Relaxed structures from a DFT study of these cases:
- H2 adsorbed on methylated amorphous SiO2 (a model of SiOCH), with 2.8 Si-CH3 and 1.4 OH per nm², carrying the product of O-H* + Ru(C6H6)(chd) → O-Ru(C6H6)(chd·H)*
- the reaction Ru(C6H6)(chd·H)* + H2 → Ru(chd·H)(H2)* + C6H6 (with further changes of bonds) on methylated amorphous SiO2 (a model of SiOCH), with 2.8 Si-CH3 and 1.4 OH per nm², carrying the product of O-H* + Ru(C6H6)(chd) → O-Ru(C6H6)(chd·H)*
- the reaction Ru(C6H6)(chd·H)* + H2 → RuH(C6H6)(chd·H)* + H* (with that H on an atom that held the fragment) on methylated amorphous SiO2 (a model of SiOCH), with 2.8 Si-CH3 and 1.4 OH per nm², carrying the product of O-H* + Ru(C6H6)(chd) → O-Ru(C6H6)(chd·H)*
- the reaction Ru(C6H6)(chd·H)* + H2 → RuH(C6H6)* + chd·H2 on methylated amorphous SiO2 (a model of SiOCH), with 2.8 Si-CH3 and 1.4 OH per nm², carrying the product of O-H* + Ru(C6H6)(chd) → O-Ru(C6H6)(chd·H)*

They can include metastable forms and reference structures, such as a clean host or a free molecule. Learned potentials proposed many of the starting structures, and made any amorphous part.

A slab (C16H36O56RuSi29), relaxed in r2SCAN+rVV10 with the first 34 atoms held:
138
Lattice="12.0481 0 0 -0.1842 12.0409 0 0 0 30" pbc="T T F"
H 6.495 8.504 6
H 1.397 2.37 6.221
H 5.891 4.253 6.189
H 11.44 11.547 6.236
O 0.269 11.59 6.618
O 0.771 2.226 6.933
O 8.161 3.645 7.092
H 10.634 4.226 7.212
Si 6.606 3.958 7.436
Si 6.571 8.685 7.449
Si 0.771 0.764 7.654
O 7.192 10.182 7.744
H 2.94 4.14 7.884
Si 9.444 3.98 8.027
O 5.941 2.668 8.148
O 7.549 7.546 8.092
O 5.076 8.57 8.086
O 2.237 0.405 8.21
O 6.488 5.182 8.481
O 9.145 0.083 8.704
O 11.695 0.874 8.784
O 9.067 5.368 8.81
O 3.884 10.753 8.875
O 9.703 2.679 8.951
Si 7.654 6.183 8.968
Si 7.948 10.878 9
Si 3.326 0.06 9.346
Si 10.2 1.178 9.301
Si 4.285 9.267 9.312
O 8.806 9.659 9.647
O 2.968 8.441 9.835
O 6.863 11.426 10.101
O 5.329 9.28 10.562
O 2.308 11.819 10.685
Si 3.019 4.293 9.333
O 3.025 5.891 9.456
O 4.477 1.161 9.663
Si 5.374 2.511 9.675
O 4.386 3.739 9.994
O 1.803 3.611 10.165
O 7.298 6.468 10.51
Si 2.855 7.018 10.568
O 6.544 2.623 10.819
O 10.32 1.078 10.906
Si 9.193 9.483 11.216
O 1.41 6.788 11.269
O 10.661 10.05 11.486
O 11.73 3.225 11.56
O 4.136 7.024 11.576
Si 1.296 3.31 11.678
O 9.018 7.964 11.721
Si 7.083 11.464 11.714
O 9.054 3.132 11.909
Si 7.671 7.089 11.943
Si 4.968 8.392 11.912
Si 10.477 2.291 11.972
Si 2.003 0.3 12.127
O 7.936 0.833 12.064
Si 7.587 2.398 12.05
O 8.146 10.33 12.1
O 1.993 1.935 12.222
O 0.305 11.865 12.32
O 6.406 7.958 12.514
O 1.655 4.58 12.657
Si 1.134 6.129 12.728
O 5.841 11.285 12.736
Si 11.427 10.636 12.783
O 3.981 9.23 12.874
O 7.977 5.944 13.015
O 0.31 9.385 13.226
O 2.736 11.594 13.234
O 11.654 6.18 13.286
O 10.782 1.793 13.462
O 7.073 2.728 13.556
O 1.901 7.167 13.735
H 9.224 3.884 13.77
Si 3.346 10.27 13.945
O 10.418 11.23 13.909
Si 1.121 8.499 14.305
Si 5.949 11.233 14.397
H 7.053 9.091 14.499
Si 10.393 0.692 14.612
O 9.164 4.303 14.64
Si 8.471 5.779 14.557
H 8.242 10.366 14.72
O 8.795 0.98 14.842
Si 7.408 1.83 14.918
Si 11.251 6.531 14.858
O 9.66 6.855 14.907
O 2.26 9.489 14.877
O 4.512 10.715 14.947
O 6.248 0.692 14.969
C 7.232 10.055 14.975
H 1.364 0.683 15.255
O 0.003 7.908 15.32
H 6.213 5.444 15.433
H 11.48 4.216 15.581
H 3.053 0.526 15.719
C 7.071 6.055 15.713
H 6.767 7.103 15.667
H 2.129 2.911 15.762
O 11.245 0.847 15.924
H 0.843 5.183 16.045
C 11.801 5.182 15.966
H 9.94 9.681 16.037
C 2.057 0.778 16.093
H 7.145 9.923 16.056
C 7.251 2.755 16.497
H 6.323 3.325 16.534
C 2.069 2.218 16.606
H 8.091 3.417 16.684
H 7.339 5.829 16.746
H -0.021 2.68 16.863
H 8.521 11.553 16.894
H 11.395 5.295 16.973
C 10.092 10.064 17.037
H 1.992 10.858 17.122
H 2.978 2.356 17.203
C 1.533 11.84 17.193
H 7.209 2.011 17.298
H 11.771 8.774 17.442
C 0.864 2.55 17.483
C 9.266 11.115 17.545
Ru 11.418 11.771 17.676
C 11.136 9.558 17.829
H 1.033 3.497 18.008
H 10.112 2.847 18.428
C 1.426 0.3 18.488
C 0.626 1.472 18.507
H 9.772 3.365 18.841
C 9.474 11.677 18.809
C 11.388 10.137 19.097
H 9.037 0.447 19.164
H 1.47 11.785 19.391
H 0.239 1.793 19.471
C 10.6 11.228 19.562
H 0.185 9.799 19.684
H 10.847 11.703 20.505

A slab (C16H36O56RuSi29), relaxed in r2SCAN+rVV10 with the first 34 atoms held:
138
Lattice="12.0481 0 0 -0.1842 12.0409 0 0 0 30" pbc="T T F"
H 6.495 8.504 6
H 1.397 2.37 6.221
H 5.891 4.253 6.189
H 11.44 11.547 6.236
O 0.269 11.59 6.618
O 0.771 2.226 6.933
O 8.161 3.645 7.092
H 10.634 4.226 7.212
Si 6.606 3.958 7.436
Si 6.571 8.685 7.449
Si 0.771 0.764 7.654
O 7.192 10.182 7.744
H 2.94 4.14 7.884
Si 9.444 3.98 8.027
O 5.941 2.668 8.148
O 7.549 7.546 8.092
O 5.076 8.57 8.086
O 2.237 0.405 8.21
O 6.488 5.182 8.481
O 9.145 0.083 8.704
O 11.695 0.874 8.784
O 9.067 5.368 8.81
O 3.884 10.753 8.875
O 9.703 2.679 8.951
Si 7.654 6.183 8.968
Si 7.948 10.878 9
Si 3.326 0.06 9.346
Si 10.2 1.178 9.301
Si 4.285 9.267 9.312
O 8.806 9.659 9.647
O 2.968 8.441 9.835
O 6.863 11.426 10.101
O 5.329 9.28 10.562
O 2.308 11.819 10.685
Si 3.019 4.293 9.333
O 3.026 5.891 9.455
O 4.477 1.161 9.663
Si 5.374 2.511 9.675
O 4.387 3.739 9.994
O 1.803 3.612 10.165
O 7.298 6.468 10.51
Si 2.855 7.018 10.567
O 6.545 2.622 10.818
O 10.32 1.078 10.906
Si 9.193 9.483 11.216
O 1.41 6.787 11.267
O 10.66 10.052 11.487
O 11.73 3.225 11.558
O 4.136 7.024 11.576
Si 1.296 3.31 11.678
O 9.019 7.964 11.721
Si 7.083 11.463 11.713
O 9.054 3.133 11.908
Si 7.672 7.089 11.943
Si 4.968 8.392 11.912
Si 10.477 2.292 11.971
Si 2.003 0.3 12.127
O 7.936 0.832 12.066
Si 7.587 2.398 12.05
O 8.145 10.329 12.099
O 1.993 1.935 12.222
O 0.304 11.865 12.321
O 6.406 7.957 12.514
O 1.654 4.58 12.658
Si 1.133 6.129 12.727
O 5.84 11.284 12.735
Si 11.425 10.639 12.784
O 3.981 9.23 12.874
O 7.978 5.944 13.015
O 0.306 9.387 13.23
O 2.736 11.594 13.234
O 11.654 6.181 13.284
O 10.782 1.796 13.462
O 7.072 2.729 13.555
O 1.9 7.169 13.733
H 9.222 3.883 13.773
Si 3.346 10.27 13.944
O 10.415 11.235 13.909
Si 1.12 8.499 14.305
Si 5.949 11.233 14.396
H 7.06 9.092 14.497
Si 10.393 0.696 14.614
O 9.161 4.302 14.642
Si 8.47 5.779 14.557
H 8.244 10.372 14.72
O 8.796 0.987 14.848
Si 7.406 1.832 14.918
Si 11.251 6.529 14.858
O 9.661 6.855 14.907
O 2.259 9.489 14.876
O 4.513 10.714 14.946
O 6.249 0.691 14.967
C 7.234 10.057 14.974
H 1.369 0.688 15.258
O 0.004 7.905 15.321
H 6.212 5.447 15.435
H 11.484 4.213 15.572
H 3.059 0.525 15.718
C 7.07 6.06 15.713
H 6.766 7.107 15.662
H 2.147 2.913 15.769
O 11.249 0.849 15.923
H 0.843 5.182 16.043
C 11.801 5.178 15.961
H 9.937 9.683 16.038
C 2.064 0.779 16.094
H 7.147 9.924 16.054
C 7.233 2.76 16.494
H 6.292 3.312 16.522
C 2.081 2.218 16.61
H 8.057 3.44 16.683
H 7.338 5.839 16.747
H -0.009 2.682 16.859
H 8.52 11.553 16.902
H 11.392 5.285 16.968
C 10.093 10.065 17.037
H 1.996 10.858 17.121
H 2.988 2.35 17.213
C 1.538 11.841 17.193
H 7.199 2.02 17.298
H 11.773 8.773 17.434
C 0.873 2.551 17.483
C 9.269 11.115 17.55
Ru 11.423 11.771 17.675
C 11.14 9.558 17.825
H 1.04 3.497 18.01
H 10.091 2.808 18.33
C 1.429 0.299 18.489
C 0.63 1.472 18.506
H 9.802 3.308 18.8
C 9.481 11.674 18.814
C 11.397 10.135 19.092
H 9.045 0.443 19.173
H 1.474 11.785 19.392
H 0.239 1.794 19.468
C 10.609 11.225 19.562
H 0.196 9.796 19.675
H 10.86 11.698 20.505

A slab (C16H34O56RuSi29), relaxed in r2SCAN+rVV10 with the first 34 atoms held:
136
Lattice="12.0481 0 0 -0.1842 12.0409 0 0 0 30" pbc="T T F"
H 6.495 8.504 6
H 1.397 2.37 6.221
H 5.891 4.253 6.189
H 11.44 11.547 6.236
O 0.269 11.59 6.618
O 0.771 2.226 6.933
O 8.161 3.645 7.092
H 10.634 4.226 7.212
Si 6.606 3.958 7.436
Si 6.571 8.685 7.449
Si 0.771 0.764 7.654
O 7.192 10.182 7.744
H 2.94 4.14 7.884
Si 9.444 3.98 8.027
O 5.941 2.668 8.148
O 7.549 7.546 8.092
O 5.076 8.57 8.086
O 2.237 0.405 8.21
O 6.488 5.182 8.481
O 9.145 0.083 8.704
O 11.695 0.874 8.784
O 9.067 5.368 8.81
O 3.884 10.753 8.875
O 9.703 2.679 8.951
Si 7.654 6.183 8.968
Si 7.948 10.878 9
Si 3.326 0.06 9.346
Si 10.2 1.178 9.301
Si 4.285 9.267 9.312
O 8.806 9.659 9.647
O 2.968 8.441 9.835
O 6.863 11.426 10.101
O 5.329 9.28 10.562
O 2.308 11.819 10.685
Si 3.02 4.297 9.331
O 3.021 5.893 9.464
O 4.474 1.163 9.661
Si 5.371 2.512 9.674
O 4.388 3.744 9.991
O 1.805 3.606 10.155
O 7.3 6.463 10.514
Si 2.85 7.022 10.574
O 6.531 2.617 10.826
O 10.32 1.081 10.902
Si 9.195 9.479 11.214
O 1.404 6.791 11.275
O 11.722 3.251 11.527
O 10.669 10.028 11.483
O 4.13 7.031 11.585
Si 1.289 3.314 11.665
O 9.016 7.963 11.72
Si 7.089 11.468 11.714
Si 10.464 2.323 11.933
O 9.041 3.154 11.862
Si 7.671 7.087 11.949
Si 4.968 8.398 11.915
Si 7.587 2.404 12.046
Si 1.992 0.299 12.127
O 7.942 0.838 12.069
O 8.154 10.335 12.096
O 1.968 1.933 12.214
O 0.299 11.848 12.312
O 6.404 7.958 12.517
O 1.659 4.577 12.648
Si 1.137 6.126 12.735
O 5.848 11.287 12.736
Si 11.422 10.624 12.783
O 3.981 9.249 12.868
O 7.99 5.954 13.031
O 11.666 6.157 13.317
O 0.289 9.379 13.269
O 2.713 11.611 13.26
O 10.754 1.828 13.422
O 7.108 2.74 13.562
O 1.908 7.167 13.735
H 9.23 3.878 13.78
Si 3.347 10.28 13.946
O 10.397 11.241 13.883
Si 1.126 8.487 14.327
Si 5.954 11.251 14.399
Si 10.408 0.714 14.56
O 9.171 4.296 14.65
Si 8.483 5.776 14.572
H 7.024 9.092 14.634
H 8.241 10.362 14.663
O 8.83 0.998 14.887
Si 7.433 1.841 14.928
Si 11.272 6.5 14.896
O 9.683 6.832 14.945
O 2.269 9.485 14.879
O 4.511 10.74 14.943
O 6.265 0.714 14.953
C 7.243 10.095 15.003
H 6.212 5.47 15.426
O 0.032 7.874 15.357
H 1.232 1.983 15.588
H 11.467 4.175 15.704
C 7.081 6.057 15.724
H 6.799 7.111 15.698
O 11.37 0.876 15.795
H 2.98 1.893 15.779
H 0.891 5.13 15.962
C 11.847 5.151 16.002
H 7.22 10.077 16.096
H 2.214 11.629 16.131
C 2.029 1.765 16.308
H 9.528 10.372 16.407
C 7.261 2.764 16.509
H 6.371 3.393 16.512
H 8.131 3.374 16.736
C 1.945 0.335 16.772
H 7.337 5.807 16.755
H 11.561 5.337 17.04
H 1.88 3.744 17.183
H 7.134 2.019 17.299
Ru 11.75 11.712 17.343
H 11.417 8.94 17.353
C 9.95 10.578 17.382
C 1.95 2.706 17.505
H 9.145 0.431 17.652
H 11.875 2.556 17.88
C 11.028 9.794 17.89
C 1.801 0.027 18.139
H 2.87 2.607 18.092
C 9.617 11.748 18.122
C 0.767 2.342 18.399
H 2.068 11.203 18.608
C 0.842 0.879 18.798
C 11.584 10.263 19.112
H 0.766 2.954 19.307
H 0.43 9.772 19.476
C 9.744 11.723 19.571
H 0.576 0.654 19.825
C 10.722 10.946 20.074
H 9.246 0.25 20.191
H 10.887 10.824 21.138

A slab (C10H26O56RuSi29), relaxed in r2SCAN+rVV10 with the first 34 atoms held:
122
Lattice="12.0481 0 0 -0.1842 12.0409 0 0 0 30" pbc="T T F"
H 6.495 8.504 6
H 1.397 2.37 6.221
H 5.891 4.253 6.189
H 11.44 11.547 6.236
O 0.269 11.59 6.618
O 0.771 2.226 6.933
O 8.161 3.645 7.092
H 10.634 4.226 7.212
Si 6.606 3.958 7.436
Si 6.571 8.685 7.449
Si 0.771 0.764 7.654
O 7.192 10.182 7.744
H 2.94 4.14 7.884
Si 9.444 3.98 8.027
O 5.941 2.668 8.148
O 7.549 7.546 8.092
O 5.076 8.57 8.086
O 2.237 0.405 8.21
O 6.488 5.182 8.481
O 9.145 0.083 8.704
O 11.695 0.874 8.784
O 9.067 5.368 8.81
O 3.884 10.753 8.875
O 9.703 2.679 8.951
Si 7.654 6.183 8.968
Si 7.948 10.878 9
Si 3.326 0.06 9.346
Si 10.2 1.178 9.301
Si 4.285 9.267 9.312
O 8.806 9.659 9.647
O 2.968 8.441 9.835
O 6.863 11.426 10.101
O 5.329 9.28 10.562
O 2.308 11.819 10.685
Si 3.018 4.298 9.331
O 3.014 5.893 9.47
O 4.473 1.163 9.66
Si 5.369 2.513 9.672
O 4.387 3.746 9.99
O 1.805 3.6 10.149
O 7.305 6.458 10.517
Si 2.846 7.024 10.579
O 6.529 2.617 10.824
O 10.324 1.088 10.902
Si 9.201 9.479 11.212
O 1.401 6.796 11.284
O 11.721 3.267 11.523
O 10.68 10.021 11.476
O 4.127 7.035 11.588
Si 1.291 3.315 11.661
O 9.018 7.964 11.718
Si 7.096 11.468 11.713
Si 10.463 2.339 11.922
O 9.035 3.162 11.857
Si 7.674 7.089 11.949
Si 4.965 8.402 11.918
Si 7.585 2.405 12.043
Si 1.999 0.295 12.131
O 7.947 0.841 12.065
O 8.165 10.339 12.096
O 1.961 1.93 12.209
O 0.309 11.832 12.323
O 6.405 7.957 12.514
O 1.673 4.577 12.64
Si 1.147 6.123 12.745
O 5.861 11.284 12.741
Si 11.422 10.614 12.783
O 3.984 9.254 12.874
O 8.006 5.967 13.039
O 11.684 6.135 13.349
O 0.261 9.362 13.297
O 2.729 11.614 13.258
O 10.752 1.842 13.411
O 7.1 2.736 13.558
O 1.915 7.17 13.739
H 9.227 3.881 13.775
O 10.374 11.247 13.856
Si 3.349 10.285 13.959
Si 1.13 8.485 14.343
Si 5.965 11.237 14.403
Si 10.388 0.714 14.52
H 7.122 9.111 14.496
O 9.174 4.293 14.647
Si 8.501 5.78 14.579
H 8.27 10.407 14.812
O 8.829 1.011 14.884
Si 7.426 1.844 14.926
Si 11.3 6.477 14.929
O 2.271 9.486 14.882
O 4.527 10.726 14.949
O 6.279 0.698 14.965
O 9.71 6.819 14.971
C 7.253 10.068 15.002
H 6.23 5.471 15.435
O 0.057 7.853 15.388
H 11.47 4.153 15.723
C 7.095 6.068 15.727
H 6.806 7.12 15.682
O 11.376 0.851 15.753
C 11.844 5.122 16.049
H 0.888 5.086 16.075
H 7.109 9.906 16.073
H 10.062 9.469 16.413
C 7.257 2.767 16.506
H 6.349 3.37 16.526
H 8.114 3.401 16.717
H 0.954 11.584 16.743
H 7.35 5.834 16.761
H 11.496 5.301 17.069
H 7.168 2.019 17.298
C 10.302 10.027 17.311
H 8.452 11.196 17.306
Ru 11.511 11.738 17.313
H 0.123 8.962 17.61
C 9.383 11.005 17.823
C 11.518 9.728 18.003
C 9.791 11.825 18.861
C -0.132 10.546 19.082
H 9.362 0.622 19.172
C 11.108 11.664 19.411
H 0.836 10.417 19.544
H 11.659 0.344 20.13

A slab (C10H26O56RuSi29), relaxed in r2SCAN+rVV10 with the first 34 atoms held:
122
Lattice="12.0481 0 0 -0.1842 12.0409 0 0 0 30" pbc="T T F"
H 6.495 8.504 6
H 1.397 2.37 6.221
H 5.891 4.253 6.189
H 11.44 11.547 6.236
O 0.269 11.59 6.618
O 0.771 2.226 6.933
O 8.161 3.645 7.092
H 10.634 4.226 7.212
Si 6.606 3.958 7.436
Si 6.571 8.685 7.449
Si 0.771 0.764 7.654
O 7.192 10.182 7.744
H 2.94 4.14 7.884
Si 9.444 3.98 8.027
O 5.941 2.668 8.148
O 7.549 7.546 8.092
O 5.076 8.57 8.086
O 2.237 0.405 8.21
O 6.488 5.182 8.481
O 9.145 0.083 8.704
O 11.695 0.874 8.784
O 9.067 5.368 8.81
O 3.884 10.753 8.875
O 9.703 2.679 8.951
Si 7.654 6.183 8.968
Si 7.948 10.878 9
Si 3.326 0.06 9.346
Si 10.2 1.178 9.301
Si 4.285 9.267 9.312
O 8.806 9.659 9.647
O 2.968 8.441 9.835
O 6.863 11.426 10.101
O 5.329 9.28 10.562
O 2.308 11.819 10.685
Si 3.017 4.297 9.33
O 3.012 5.892 9.468
O 4.473 1.163 9.661
Si 5.368 2.513 9.672
O 4.386 3.746 9.99
O 1.803 3.598 10.147
O 7.306 6.459 10.517
Si 2.846 7.023 10.578
O 6.529 2.619 10.823
O 10.322 1.086 10.901
Si 9.197 9.483 11.215
O 1.401 6.795 11.284
O 11.722 3.263 11.525
O 10.67 10.035 11.489
O 4.128 7.033 11.586
Si 1.292 3.314 11.66
O 9.018 7.967 11.719
Si 7.091 11.469 11.714
Si 10.463 2.336 11.921
O 9.035 3.16 11.859
Si 4.965 8.4 11.917
Si 7.583 2.406 12.043
Si 7.675 7.089 11.95
Si 2 0.296 12.13
O 7.944 0.841 12.065
O 8.159 10.34 12.1
O 1.964 1.93 12.208
O 0.31 11.835 12.324
O 6.405 7.956 12.514
O 1.677 4.575 12.637
Si 1.15 6.12 12.744
O 5.855 11.285 12.74
Si 11.427 10.617 12.792
O 3.981 9.25 12.873
O 8.009 5.968 13.04
O 0.27 9.359 13.286
O 2.729 11.614 13.258
O 10.752 1.83 13.406
O 11.69 6.132 13.353
O 7.097 2.737 13.557
O 1.924 7.168 13.736
H 9.229 3.883 13.77
O 10.409 11.248 13.897
Si 3.349 10.284 13.956
Si 1.133 8.479 14.334
Si 5.962 11.239 14.402
Si 10.383 0.724 14.534
H 7.124 9.116 14.491
O 9.176 4.29 14.644
Si 8.505 5.779 14.58
H 8.267 10.415 14.817
O 8.819 1.006 14.879
Si 7.419 1.846 14.926
Si 11.305 6.472 14.935
O 2.263 9.492 14.881
O 4.525 10.723 14.949
O 6.271 0.7 14.963
O 9.715 6.816 14.972
C 7.251 10.072 15
H 6.233 5.473 15.435
O 0.061 7.855 15.382
H 11.475 4.15 15.747
C 7.1 6.067 15.728
H 6.813 7.12 15.685
O 11.342 0.934 15.787
H 0.895 5.084 16.079
C 11.851 5.124 16.058
H 7.104 9.905 16.07
C 7.256 2.768 16.506
H 6.351 3.375 16.528
H 9.945 9.462 16.46
H 8.117 3.396 16.717
H 7.353 5.831 16.762
H 11.512 5.312 17.08
H 7.163 2.02 17.298
C 10.201 10.042 17.339
H 0.224 9.371 17.355
H 8.356 11.142 17.408
Ru 11.491 0.022 17.514
H 0.638 1.052 17.84
C 11.54 9.989 17.857
C 9.318 10.968 17.871
C 9.766 11.836 18.925
C -0.149 10.669 19.056
H 9.315 0.608 19.254
H 0.853 10.573 19.451
C 10.999 11.603 19.6
H 11.479 0.199 20.421

A slab (C16H36O56RuSi29), relaxed in r2SCAN+rVV10 with the first 34 atoms held:
138
Lattice="12.0481 0 0 -0.1842 12.0409 0 0 0 30" pbc="T T F"
H 6.495 8.504 6
H 1.397 2.37 6.221
H 5.891 4.253 6.189
H 11.44 11.547 6.236
O 0.269 11.59 6.618
O 0.771 2.226 6.933
O 8.161 3.645 7.092
H 10.634 4.226 7.212
Si 6.606 3.958 7.436
Si 6.571 8.685 7.449
Si 0.771 0.764 7.654
O 7.192 10.182 7.744
H 2.94 4.14 7.884
Si 9.444 3.98 8.027
O 5.941 2.668 8.148
O 7.549 7.546 8.092
O 5.076 8.57 8.086
O 2.237 0.405 8.21
O 6.488 5.182 8.481
O 9.145 0.083 8.704
O 11.695 0.874 8.784
O 9.067 5.368 8.81
O 3.884 10.753 8.875
O 9.703 2.679 8.951
Si 7.654 6.183 8.968
Si 7.948 10.878 9
Si 3.326 0.06 9.346
Si 10.2 1.178 9.301
Si 4.285 9.267 9.312
O 8.806 9.659 9.647
O 2.968 8.441 9.835
O 6.863 11.426 10.101
O 5.329 9.28 10.562
O 2.308 11.819 10.685
Si 3.019 4.295 9.329
O 3.04 5.893 9.439
O 4.472 1.16 9.658
Si 5.368 2.509 9.668
O 4.381 3.737 9.993
O 1.798 3.626 10.164
O 7.308 6.457 10.516
Si 2.863 7.014 10.553
O 6.531 2.606 10.804
O 10.325 1.093 10.908
O 1.409 6.785 11.235
Si 9.179 9.485 11.222
O 11.714 3.255 11.54
O 10.637 10.07 11.513
O 4.137 7.018 11.571
Si 1.277 3.319 11.669
O 9.015 7.966 11.734
Si 7.077 11.477 11.712
O 9.022 3.15 11.813
Si 4.977 8.381 11.909
Si 10.441 2.343 11.951
Si 7.583 2.419 12.03
Si 7.685 7.063 11.953
Si 1.994 0.304 12.123
O 7.925 0.842 12.092
O 8.124 10.328 12.1
O 1.975 1.941 12.215
O 0.297 11.872 12.335
O 6.408 7.925 12.518
O 1.635 4.591 12.656
Si 1.122 6.143 12.695
O 5.821 11.284 12.716
Si 11.387 10.676 12.81
O 3.991 9.218 12.877
O 8.016 5.911 13.02
O 11.636 6.219 13.236
O 2.729 11.587 13.225
O 0.241 9.417 13.297
O 10.756 1.852 13.446
O 7.029 2.767 13.515
O 1.88 7.189 13.701
Si 3.348 10.266 13.934
O 10.375 11.305 13.92
Si 1.104 8.506 14.308
Si 5.942 11.247 14.373
H 7.103 9.13 14.46
Si 10.367 0.778 14.608
Si 8.445 5.77 14.577
O 9.05 4.255 14.732
H 8.247 10.436 14.719
Si 11.261 6.516 14.818
O 6.247 0.708 14.924
O 8.784 1.11 14.907
Si 7.356 1.9 14.885
O 9.671 6.807 14.932
O 2.259 9.484 14.868
O 4.511 10.721 14.938
C 7.243 10.09 14.956
H 1.379 0.771 15.228
H 11.673 4.149 15.334
O 0.016 7.867 15.337
H 6.163 5.507 15.407
H 9.584 4.054 15.504
H 6.687 7.189 15.488
H 3.07 0.531 15.652
C 7.004 6.157 15.653
H 2.271 2.947 15.785
C 11.847 5.103 15.837
O 11.248 0.942 15.909
H 0.878 5.186 15.989
H 9.956 9.738 15.996
H 7.146 9.94 16.033
C 2.093 0.812 16.053
C 6.969 2.811 16.443
H 5.942 3.179 16.377
C 2.172 2.233 16.608
H 7.616 3.641 16.698
H 7.231 6.043 16.715
H 0.099 2.737 16.843
H 11.387 5.071 16.827
H 8.54 11.613 16.846
C 10.107 10.123 16.994
H 1.989 10.87 17.045
C 1.55 11.86 17.136
H 3.079 2.311 17.219
H 6.995 2.085 17.259
H 10.048 2.545 17.392
H 11.784 8.83 17.408
C 0.968 2.582 17.477
C 9.283 11.174 17.499
Ru 11.439 11.825 17.637
H 9.705 3.094 17.769
C 11.149 9.617 17.792
H 1.148 3.519 18.016
C 1.462 0.303 18.443
C 0.691 1.495 18.482
C 9.489 11.74 18.762
H 9.054 0.513 19.112
C 11.391 10.189 19.064
H 1.504 11.771 19.336
H 0.314 1.813 19.451
C 10.609 11.287 19.522
H 0.184 9.847 19.655
H 10.853 11.76 20.466

A slab (C16H34O56RuSi29), relaxed in r2SCAN+rVV10 with the first 34 atoms held:
136
Lattice="12.0481 0 0 -0.1842 12.0409 0 0 0 30" pbc="T T F"
H 6.495 8.504 6
H 1.397 2.37 6.221
H 5.891 4.253 6.189
H 11.44 11.547 6.236
O 0.269 11.59 6.618
O 0.771 2.226 6.933
O 8.161 3.645 7.092
H 10.634 4.226 7.212
Si 6.606 3.958 7.436
Si 6.571 8.685 7.449
Si 0.771 0.764 7.654
O 7.192 10.182 7.744
H 2.94 4.14 7.884
Si 9.444 3.98 8.027
O 5.941 2.668 8.148
O 7.549 7.546 8.092
O 5.076 8.57 8.086
O 2.237 0.405 8.21
O 6.488 5.182 8.481
O 9.145 0.083 8.704
O 11.695 0.874 8.784
O 9.067 5.368 8.81
O 3.884 10.753 8.875
O 9.703 2.679 8.951
Si 7.654 6.183 8.968
Si 7.948 10.878 9
Si 3.326 0.06 9.346
Si 10.2 1.178 9.301
Si 4.285 9.267 9.312
O 8.806 9.659 9.647
O 2.968 8.441 9.835
O 6.863 11.426 10.101
O 5.329 9.28 10.562
O 2.308 11.819 10.685
Si 3.019 4.294 9.333
O 3.028 5.891 9.457
O 4.478 1.16 9.663
Si 5.375 2.511 9.676
O 4.386 3.738 9.994
O 1.803 3.613 10.165
O 7.297 6.468 10.51
Si 2.856 7.018 10.568
O 6.544 2.624 10.821
O 10.321 1.077 10.906
Si 9.194 9.482 11.215
O 1.411 6.788 11.269
O 10.664 10.045 11.479
O 11.73 3.225 11.561
O 4.135 7.026 11.579
Si 1.296 3.311 11.678
O 9.017 7.964 11.722
Si 7.084 11.464 11.714
O 9.056 3.132 11.91
Si 7.669 7.09 11.943
Si 4.967 8.395 11.913
Si 10.478 2.289 11.973
Si 2.003 0.301 12.127
O 7.939 0.833 12.061
Si 7.589 2.398 12.052
O 8.148 10.33 12.099
O 1.994 1.936 12.222
O 0.304 11.865 12.315
O 6.405 7.96 12.514
O 1.656 4.58 12.658
Si 1.135 6.129 12.728
O 5.844 11.288 12.738
Si 11.432 10.632 12.775
O 3.982 9.235 12.875
O 7.973 5.944 13.015
O 0.322 9.384 13.214
O 2.734 11.598 13.236
O 11.655 6.181 13.283
O 10.784 1.787 13.461
O 7.079 2.724 13.56
O 1.903 7.166 13.736
H 9.224 3.887 13.766
Si 3.346 10.274 13.946
O 10.421 11.22 13.901
Si 1.125 8.5 14.3
Si 5.949 11.237 14.4
H 7.039 9.088 14.505
Si 10.397 0.68 14.607
O 9.166 4.305 14.637
Si 8.47 5.78 14.556
H 8.239 10.355 14.715
O 8.798 0.964 14.835
Si 7.419 1.824 14.919
Si 11.249 6.537 14.854
O 9.659 6.859 14.902
O 2.26 9.49 14.877
O 4.51 10.722 14.948
O 6.252 0.694 14.975
C 7.227 10.053 14.977
H 1.368 0.686 15.266
O 0 7.915 15.312
H 6.209 5.459 15.432
H 11.472 4.226 15.592
H 3.055 0.557 15.744
C 7.076 6.056 15.719
H 6.785 7.108 15.69
H 2.091 2.928 15.77
O 11.25 0.829 15.918
H 0.841 5.19 16.043
C 11.799 5.193 15.968
H 9.938 9.677 16.032
C 2.052 0.795 16.109
H 7.145 9.925 16.058
C 7.29 2.745 16.505
H 6.39 3.36 16.542
C 2.037 2.238 16.616
H 8.159 3.367 16.701
H 7.345 5.811 16.747
H 11.985 2.677 16.868
H 8.52 11.545 16.899
H 11.397 5.317 16.976
C 10.091 10.055 17.033
H 2.005 10.88 17.145
H 2.94 2.393 17.218
C 1.533 11.857 17.21
H 7.205 1.997 17.298
H 11.772 8.763 17.427
C 0.823 2.556 17.488
C 9.265 11.104 17.547
Ru 11.416 11.763 17.677
C 11.138 9.546 17.819
H 0.983 3.504 18.014
C 1.409 0.316 18.502
C 0.593 1.477 18.511
C 9.476 11.659 18.813
C 11.394 10.122 19.087
H 9.039 0.427 19.174
H 1.454 11.805 19.408
H 0.19 1.794 19.471
C 10.604 11.209 19.561
H 0.195 9.784 19.67
H 10.855 11.678 20.505
